Relaxed structures: Fm-3m ZrB12(110) on Fm-3m Al(111)

3 cells of ZrB12(110) on 17 of Al(111), with [001] along [2-31]; the film is strained by +2.1% and −1.4% in the plane and +0.0% along its normal. The learned potential PET-MAD placed the film on the substrate, for up to three pairs of terminations. DFT then relaxed up to 6 Å on each side of the interface, with the rest of the substrate held and the rest of the film rigid, and the same atoms of each slab alone.

The interface (102 Al, 144 B and 12 Zr atoms), relaxed in r2SCAN+rVV10:
258
Lattice="-1.4063 7.3076 0 -15.4698 -2.4359 0 0 0 36" pbc="T T F"
Al -14.065 -1.633 6.508
Al -11.252 -1.633 6.508
Al -15.472 0.803 6.508
Al -12.659 0.803 6.508
Al -9.846 0.803 6.508
Al -7.034 0.803 6.508
Al -4.221 0.803 6.508
Al -1.408 0.803 6.508
Al -14.065 3.239 6.508
Al -11.252 3.239 6.508
Al -8.44 3.239 6.508
Al -5.627 3.239 6.508
Al -2.814 3.239 6.508
Al -9.846 5.675 6.508
Al -7.034 5.675 6.508
Al -4.221 5.675 6.508
Al -1.408 5.675 6.508
Al -15.468 -0.816 8.827
Al -12.655 -0.816 8.827
Al -9.843 -0.816 8.827
Al -7.03 -0.816 8.827
Al -14.062 1.62 8.827
Al -11.249 1.62 8.827
Al -8.437 1.62 8.827
Al -5.624 1.62 8.827
Al -2.811 1.62 8.827
Al -15.468 4.056 8.827
Al -12.655 4.056 8.827
Al -9.843 4.056 8.827
Al -7.03 4.056 8.827
Al -4.217 4.056 8.827
Al -1.405 4.056 8.827
Al -5.624 6.492 8.827
Al -2.811 6.492 8.827
Al -14.063 0 11.123
Al -11.251 0 11.123
Al -8.438 0 11.123
Al -5.625 0 11.123
Al -2.813 0 11.123
Al 0 0 11.123
Al -15.47 2.436 11.123
Al -12.657 2.436 11.123
Al -9.844 2.436 11.123
Al -7.032 2.436 11.123
Al -4.219 2.436 11.123
Al -1.406 2.436 11.123
Al -14.063 4.872 11.123
Al -11.251 4.872 11.123
Al -8.438 4.872 11.123
Al -5.625 4.872 11.123
Al -2.813 4.872 11.123
Al -14.063 -1.624 13.42
Al -11.251 -1.624 13.42
Al -15.47 0.812 13.42
Al -12.657 0.812 13.42
Al -9.844 0.812 13.42
Al -7.032 0.812 13.42
Al -4.219 0.812 13.42
Al -1.406 0.812 13.42
Al -14.063 3.248 13.42
Al -11.251 3.248 13.42
Al -8.438 3.248 13.42
Al -5.625 3.248 13.42
Al -2.813 3.248 13.42
Al -9.844 5.684 13.42
Al -7.032 5.684 13.42
Al -4.219 5.684 13.42
Al -1.406 5.684 13.42
Al -9.844 -0.878 15.672
Al -7.031 -0.866 15.707
Al -12.654 -0.765 15.661
Al -11.235 1.606 15.714
Al -14.049 1.671 15.738
Al -12.66 4.031 15.677
Al -9.884 3.979 15.709
Al -7.018 3.966 15.658
Al -15.487 4.059 15.713
Al -4.192 4.062 15.722
Al -5.629 6.487 15.681
Al -15.453 -0.808 15.811
Al -8.44 1.576 15.831
Al -5.588 1.605 15.786
Al -2.779 1.626 15.812
Al -1.342 4.066 15.753
Al -2.81 6.518 15.772
Al -5.755 4.787 17.826
Al -14.093 5.022 17.798
Al -8.429 -0.227 17.927
Al -11.177 0.006 17.918
Al -8.503 4.561 17.882
Al -2.735 4.801 17.941
Al -5.68 -0.127 18.008
Al -13.994 0.163 17.957
Al -12.661 2.628 18.027
Al -11.36 4.84 17.996
Al -3.011 -0.21 18.058
Al -1.291 2.446 18.129
Al -6.837 2.386 18.168
Al -4.157 2.444 18.178
Al -15.443 2.502 18.162
Al -9.816 2.184 18.299
Al -16.854 4.848 18.279
B -7.026 0.612 19.493
B -1.728 0.714 19.462
B -9.916 5.192 19.465
B -11.533 1.596 19.564
B -15.088 4.255 19.561
B -3 6.114 19.641
B -12.346 -0.017 19.695
B -15.359 0.895 19.665
B -5.462 3.73 19.65
B -13.363 4.36 19.682
B -4.801 5.471 19.698
B -3.373 1.123 19.789
B -8.674 0.509 19.872
B -8.3 5.157 19.864
B -14.104 -0.336 19.999
B -11.257 -1.347 20.253
B -9.568 -1.045 20.268
B -6.017 -0.613 20.272
B -4.312 -0.422 20.298
B -14.647 -2.003 20.525
B -0.823 0.06 20.719
Zr -13.546 2.036 20.798
Zr -8.28 2.845 20.767
Zr -3.337 3.546 20.792
B -2.077 1.301 21.135
B -7.218 0.53 21.212
B -11.039 2.235 21.215
B -9.649 5.03 21.194
B -15.963 1.413 21.261
B -5.773 3.199 21.295
B -14.851 4.203 21.328
B -12.357 -0.345 21.394
B -3.735 0.824 21.436
B -13.083 4.549 21.378
B -4.602 5.85 21.43
B -2.807 5.936 21.408
B -8.926 0.1 21.49
B -7.918 5.379 21.452
B -14.054 -0.78 21.639
B -6.532 1.795 22.141
B -1.402 2.605 22.095
B -10.28 3.655 22.069
B -2.358 -0.105 22.224
B -15.468 2.865 22.189
B -12.028 3.472 22.218
B -1.728 4.887 22.179
B -12.787 -1.766 22.305
B -7.678 -0.896 22.266
B -11.692 0.929 22.253
B -9.952 1.21 22.258
B -4.778 1.948 22.256
B -6.886 4.27 22.275
B -5.163 4.532 22.303
B -15.143 0.254 22.416
B -14.405 1.762 23.118
B -12.726 2.05 23.12
B -9.232 2.608 23.1
B -7.564 2.853 23.128
B -4.089 3.379 23.132
B -2.414 3.603 23.149
Zr -15.292 -2.274 23.284
Zr -10.235 -1.364 23.267
Zr -5.037 -0.6 23.275
B -7.627 -0.924 23.946
B -2.431 -0.115 23.932
B -1.236 2.497 23.924
B -12.771 -1.757 23.974
B -11.616 0.936 24.008
B -9.857 1.238 24.039
B -6.455 1.732 23.968
B -4.709 2.017 24.041
B -15.483 2.86 23.996
B -12.081 3.404 24.022
B -10.335 3.691 23.956
B -6.917 4.206 24.048
B -1.768 4.989 24.014
B -15 0.428 24.108
B -5.159 4.473 24.051
B -13.907 -0.645 24.8
B -8.751 0.167 24.8
B -3.594 0.979 24.8
B -14.835 4.17 24.822
B -9.678 4.982 24.822
B -4.521 5.794 24.822
B -12.185 -0.352 24.912
B -7.028 0.46 24.912
B -1.871 1.272 24.912
B -16.154 1.485 24.898
B -10.997 2.297 24.898
B -5.84 3.109 24.898
B -13.105 4.431 24.893
B -7.948 5.244 24.893
B -2.792 6.055 24.893
Zr -13.654 1.932 25.56
Zr -8.497 2.744 25.56
Zr -3.34 3.556 25.56
B -14.495 -2.029 25.672
B -11.009 -1.463 25.665
B -9.339 -1.217 25.672
B -5.852 -0.651 25.665
B -4.182 -0.405 25.672
B -0.696 0.161 25.665
B -13.809 -0.627 26.554
B -8.653 0.185 26.554
B -3.496 0.997 26.554
B -11.075 2.268 26.592
B -5.919 3.08 26.592
B -0.762 3.892 26.592
B -14.771 4.189 26.57
B -9.614 5.001 26.57
B -4.457 5.813 26.57
B -12.029 -0.489 26.742
B -6.873 0.323 26.742
B -1.716 1.135 26.742
B -13.033 4.584 26.743
B -7.877 5.396 26.743
B -2.72 6.208 26.743
B -14.873 0.436 27.323
B -9.717 1.248 27.323
B -4.56 2.059 27.323
B -15.343 2.846 27.365
B -10.186 3.658 27.365
B -5.029 4.47 27.365
B -12.852 -1.764 27.629
B -7.695 -0.952 27.629
B -2.539 -0.14 27.629
B -11.855 3.515 27.644
B -6.699 4.327 27.644
B -1.542 5.139 27.644
B -11.331 0.856 27.672
B -6.175 1.668 27.672
B -1.018 2.479 27.672
Zr -15.28 -2.119 27.977
Zr -10.123 -1.307 27.977
Zr -4.967 -0.495 27.977
B -12.453 2.034 28.119
B -7.296 2.846 28.119
B -2.139 3.658 28.119
B -14.15 1.78 28.216
B -8.993 2.592 28.216
B -3.837 3.404 28.216
B -15.191 0.61 29.046
B -10.034 1.422 29.046
B -4.878 2.234 29.046
B -15.535 2.481 29.083
B -10.378 3.293 29.083
B -5.222 4.105 29.083
B -13.271 -1.832 29.351
B -8.115 -1.02 29.351
B -2.958 -0.208 29.351
B -14.164 -0.528 29.606
B -9.007 0.284 29.606
B -3.851 1.096 29.606
B -15.061 3.936 29.602
B -9.905 4.748 29.602
B -4.748 5.56 29.602

The strained slab of Fm-3m ZrB12(110) alone (144 B and 12 Zr atoms), relaxed in r2SCAN+rVV10:
156
Lattice="-1.4063 7.3076 0 -15.4698 -2.4359 0 0 0 24" pbc="T T F"
B -3.921 6.819 6.804
B -6.852 -0.491 7.078
B -11.907 0.015 7.187
B -7.7 5.072 7.249
B -9.395 5.44 7.191
B -8.372 -0.114 7.326
B -15.415 3.561 7.32
B -4.708 5.377 7.284
B -13.197 -0.923 7.386
B -6.089 4.227 7.413
B -14.044 4.441 7.444
B -2.677 0.966 7.516
B -2.814 5.64 7.475
B -11.13 1.38 7.604
B -1.182 4.833 7.585
B -14.502 -2.077 7.716
B -11.301 -1.599 7.707
B -9.473 -1.413 7.773
B -0.971 0.049 7.766
B -5.594 -0.773 8.027
B -3.906 -0.469 7.985
Zr -13.509 1.797 8.446
Zr -8.387 2.652 8.398
Zr -3.149 3.386 8.461
B -7.092 0.265 8.801
B -5.839 3.1 8.827
B -10.97 2.267 8.93
B -12.251 -0.525 8.97
B -8.832 -0.072 9.006
B -3.553 0.891 9.046
B -1.791 1.024 9.045
B -0.738 3.834 8.953
B -14.884 4.125 9.04
B -13.167 4.494 9.042
B -9.731 5.017 9.013
B -4.333 5.605 9.009
B -13.961 -0.873 9.059
B -7.894 5.224 9.062
B -2.685 6.183 9.169
B -6.491 1.647 9.675
B -15 0.302 9.792
B -11.616 0.797 9.84
B -9.856 1.043 9.848
B -4.719 1.945 9.784
B -12.084 3.388 9.832
B -10.28 3.622 9.8
B -1.269 2.404 9.856
B -15.431 2.769 9.885
B -6.856 4.16 9.906
B -5.064 4.35 9.868
B -12.83 -1.841 10.01
B -7.611 -1.011 9.95
B -2.571 -0.263 9.963
B -1.699 5.034 9.963
B -14.345 1.668 10.748
B -12.679 1.933 10.711
B -9.213 2.479 10.7
B -7.533 2.713 10.711
B -2.346 3.547 10.749
B -4.019 3.278 10.781
Zr -15.327 -2.257 10.936
Zr -10.127 -1.522 10.885
Zr -5.054 -0.671 10.926
B -12.762 -1.845 11.641
B -7.59 -1.034 11.61
B -2.476 -0.245 11.621
B -14.992 0.3 11.644
B -6.437 1.619 11.588
B -4.682 1.912 11.643
B -1.273 2.437 11.645
B -12.059 3.305 11.642
B -10.295 3.564 11.628
B -11.607 0.831 11.651
B -9.833 1.115 11.657
B -15.45 2.743 11.666
B -6.913 4.079 11.672
B -5.14 4.368 11.655
B -1.745 4.905 11.715
B -13.893 -0.753 12.442
B -8.736 0.059 12.442
B -3.58 0.871 12.442
B -16.139 1.377 12.54
B -10.982 2.189 12.54
B -5.826 3.001 12.54
B -14.82 4.063 12.464
B -13.091 4.324 12.535
B -9.664 4.875 12.464
B -7.934 5.136 12.535
B -4.507 5.687 12.464
B -2.777 5.948 12.535
B -12.17 -0.46 12.554
B -7.013 0.352 12.554
B -1.857 1.164 12.554
Zr -13.639 1.825 13.202
Zr -8.483 2.636 13.202
Zr -3.326 3.448 13.202
B -14.481 -2.136 13.314
B -10.994 -1.571 13.307
B -9.324 -1.324 13.314
B -5.838 -0.759 13.307
B -4.168 -0.512 13.314
B -0.681 0.053 13.307
B -13.795 -0.735 14.196
B -8.638 0.077 14.196
B -3.482 0.889 14.196
B -11.061 2.16 14.234
B -5.904 2.972 14.234
B -0.748 3.784 14.234
B -14.756 4.082 14.212
B -9.599 4.894 14.212
B -4.443 5.706 14.212
B -12.015 -0.597 14.384
B -6.858 0.215 14.384
B -1.702 1.027 14.384
B -13.019 4.476 14.385
B -7.862 5.288 14.385
B -2.706 6.1 14.385
B -14.859 0.328 14.965
B -9.702 1.14 14.965
B -4.546 1.952 14.965
B -15.328 2.738 15.007
B -10.171 3.55 15.007
B -5.015 4.362 15.007
B -12.838 -1.871 15.271
B -7.681 -1.059 15.271
B -2.524 -0.247 15.271
B -11.317 0.748 15.314
B -6.16 1.56 15.314
B -1.004 2.372 15.314
B -11.841 3.408 15.286
B -6.684 4.22 15.286
B -1.527 5.032 15.286
Zr -15.265 -2.226 15.619
Zr -10.109 -1.414 15.619
Zr -4.952 -0.602 15.619
B -12.438 1.926 15.761
B -7.281 2.738 15.761
B -2.125 3.55 15.761
B -14.135 1.673 15.858
B -8.979 2.485 15.858
B -3.822 3.297 15.858
B -15.177 0.503 16.688
B -10.02 1.315 16.688
B -4.863 2.127 16.688
B -15.52 2.373 16.725
B -10.364 3.186 16.725
B -5.207 3.997 16.725
B -13.257 -1.939 16.993
B -8.1 -1.127 16.993
B -2.944 -0.315 16.993
B -14.15 -0.635 17.248
B -8.993 0.177 17.248
B -3.836 0.989 17.248
B -15.047 3.829 17.244
B -9.89 4.641 17.244
B -4.734 5.453 17.244
